Relaxed crystal structures

PbGe(BO3)2 (R-3), relaxed in r2SCAN:
{"group": "R-3", "cell": {"a": 4.801, "c": 16.622}, "sites": [["Pb", "3a", 0, 0, 0], ["Ge", "3b", 0, 0, 0.5], ["B", "6c", 0, 0, 0.2284], ["O", "18f", 0.0206, 0.4186, 0.8997]]}

Er2CuGe4O12 (P-1), relaxed in r2SCAN:
{"group": "P-1", "cell": {"a": 4.93, "b": 7.14, "c": 7.853, "alpha": 66.62, "beta": 87.32, "gamma": 77.5}, "sites": [["Er", "2i", 0.0462, 0.7688, 0.4526], ["Cu", "1a", 0, 0, 0], ["Ge", "2i", 0.4195, 0.3814, 0.7933], ["Ge", "2i", 0.4607, 0.1643, 0.2246], ["O", "2i", 0.217, 0.424, 0.6015], ["O", "2i", 0.2251, 0.0649, 0.3909], ["O", "2i", 0.2484, 0.0118, 0.7966], ["O", "2i", 0.2519, 0.7742, 0.1941], ["O", "2i", 0.2656, 0.3026, 0.0103], ["O", "2i", 0.4088, 0.6573, 0.7123]]}
